Relaxed structures: Fm-3m LaMg3(100) on I-42d CaGeN2(001)

1 cell of LaMg3(100) on 1 of CaGeN2(001), with [01-1] along [010]; the film is strained by +2.9% and +2.9% in the plane and −2.6% along its normal. The learned potential PET-MAD placed the film on the substrate, for up to three pairs of terminations. DFT then relaxed up to 6 Å on each side of the interface, with the rest of the substrate held and the rest of the film rigid, and the same atoms of each slab alone.

The interface (11 Ca, 11 Ge, 4 La, 12 Mg and 22 N atoms), relaxed in r2SCAN+rVV10:
60
Lattice="5.4352 0 0 0 5.4352 0 0 0 46.08" pbc="T T F"
N 0.778 1.96 6.619
Ca 2.791 2.735 7.005
Ge 0.262 0.447 7.293
N 1.355 4.582 8.005
N 4.088 0.88 8.095
Ca 0.104 2.784 8.941
Ge 2.734 5.411 8.964
N 3.634 4.009 9.783
N 1.813 1.285 9.919
Ca 5.413 0.003 10.744
Ge 2.728 2.687 10.737
N 1.351 3.634 11.586
N 4.066 1.784 11.659
Ca 2.718 0 12.503
Ge 0 2.718 12.503
N 0.928 1.359 13.387
N 4.507 4.076 13.387
Ge 0 0 14.27
Ca 2.718 2.718 14.27
N 4.076 0.928 15.154
N 1.359 4.507 15.154
Ge 2.718 0 16.037
Ca 0 2.718 16.037
N 1.789 1.359 16.92
N 3.646 4.076 16.92
Ca 0 0 17.804
Ge 2.718 2.718 17.804
N 4.076 1.789 18.687
N 1.359 3.646 18.687
Ca 2.718 0 19.57
Ge 0 2.718 19.57
N 0.94 1.318 20.373
N 4.513 4.032 20.53
Ge 0.009 0.016 21.314
Ca 2.596 2.729 21.406
N 4.079 0.969 22.132
N 1.313 4.596 22.362
Ge 2.74 0.147 23.108
Ca 5.248 2.8 23.186
N 1.838 1.64 23.8
N 3.597 4.338 24.205
Ca 0.165 0.141 24.564
Ge 2.716 2.816 25.037
N 4.313 1.839 25.402
La 3.103 0.125 26.599
Mg 0.151 2.677 26.872
Mg 0.324 5.369 28.585
Mg 2.835 2.786 28.736
La 0.14 2.666 30.447
Mg 2.935 0.011 30.467
Mg 2.886 2.686 32.304
Mg 0.168 5.403 32.304
Mg 0.168 2.686 34.123
La 2.886 5.403 34.123
Mg 2.894 2.685 35.887
Mg 0.172 5.405 35.887
La 0.173 2.687 37.667
Mg 2.889 5.398 37.721
Mg 2.887 2.68 39.563
Mg 0.174 5.398 39.563

The strained slab of Fm-3m LaMg3(100) alone (4 La and 12 Mg atoms), relaxed in r2SCAN+rVV10:
16
Lattice="5.4352 0 0 0 5.4352 0 0 0 25.92" pbc="T T F"
La 2.905 5.427 6.511
Mg 0.188 2.708 6.713
Mg 2.905 2.709 8.37
Mg 0.188 5.426 8.37
La 0.188 2.708 10.214
Mg 2.905 5.426 10.186
Mg 2.905 2.708 12.035
Mg 0.187 5.426 12.035
Mg 0.187 2.708 13.854
La 2.905 5.426 13.854
Mg 2.913 2.708 15.618
Mg 0.191 5.428 15.618
La 0.193 2.71 17.398
Mg 2.909 5.421 17.452
Mg 2.906 2.703 19.294
Mg 0.194 5.421 19.294

The interface (11 Ca, 11 Ge, 4 La, 12 Mg and 22 N atoms), relaxed in r2SCAN+rVV10:
60
Lattice="5.4352 0 0 0 5.4352 0 0 0 46.08" pbc="T T F"
N 0.778 1.96 6.848
Ca 2.791 2.735 7.233
Ge 0.262 0.447 7.521
N 1.355 4.582 8.233
N 4.088 0.88 8.323
Ca 0.104 2.784 9.169
Ge 2.734 5.411 9.192
N 3.634 4.009 10.011
N 1.813 1.285 10.148
Ca 5.413 0.003 10.972
Ge 2.728 2.687 10.965
N 1.351 3.634 11.814
N 4.066 1.784 11.888
Ca 2.718 0 12.732
Ge 0 2.718 12.732
N 0.928 1.359 13.615
N 4.507 4.076 13.615
Ge 0 0 14.498
Ca 2.718 2.718 14.498
N 4.076 0.928 15.382
N 1.359 4.507 15.382
Ge 2.718 0 16.265
Ca 0 2.718 16.265
N 1.789 1.359 17.149
N 3.646 4.076 17.149
Ca 0 0 18.032
Ge 2.718 2.718 18.032
N 4.076 1.789 18.915
N 1.359 3.646 18.915
Ca 2.718 0 19.799
Ge 0 2.718 19.799
N 0.94 1.305 20.576
N 4.522 4.021 20.79
Ge 0.021 0.023 21.55
Ca 2.582 2.714 21.623
N 4.098 0.974 22.372
N 1.331 4.6 22.583
Ge 2.746 0.154 23.337
Ca 5.237 2.857 23.344
N 1.838 1.699 23.91
N 3.574 4.385 24.514
Ca 0.21 0.21 24.899
Ge 2.696 2.769 25.251
N 4.239 1.839 25.807
Mg 3.244 5.431 26.476
Mg 0.384 2.716 26.827
La 3.151 2.598 28.377
Mg 0.544 5.346 28.526
Mg 0.465 2.645 30.264
Mg 3.225 5.334 30.293
Mg 3.225 2.642 32.124
La 0.508 5.36 32.124
Mg 0.508 2.642 33.944
Mg 3.225 5.36 33.944
La 3.221 2.643 35.703
Mg 0.51 5.36 35.745
Mg 0.508 2.647 37.516
Mg 3.226 5.358 37.515
Mg 3.227 2.635 39.114
La 0.508 5.361 39.364

The strained slab of Fm-3m LaMg3(100) alone (4 La and 12 Mg atoms), relaxed in r2SCAN+rVV10:
16
Lattice="5.4352 0 0 0 5.4352 0 0 0 25.92" pbc="T T F"
Mg 0.551 2.655 6.511
Mg 3.276 5.375 6.511
Mg 0.556 5.374 8.416
La 3.271 2.658 8.483
Mg 0.554 2.658 10.276
Mg 3.273 5.376 10.276
Mg 3.272 2.659 12.062
La 0.554 5.376 12.062
Mg 0.554 2.659 13.881
Mg 3.272 5.376 13.881
La 3.267 2.659 15.64
Mg 0.556 5.377 15.683
Mg 0.555 2.663 17.453
Mg 3.273 5.374 17.452
Mg 3.273 2.651 19.052
La 0.554 5.378 19.302
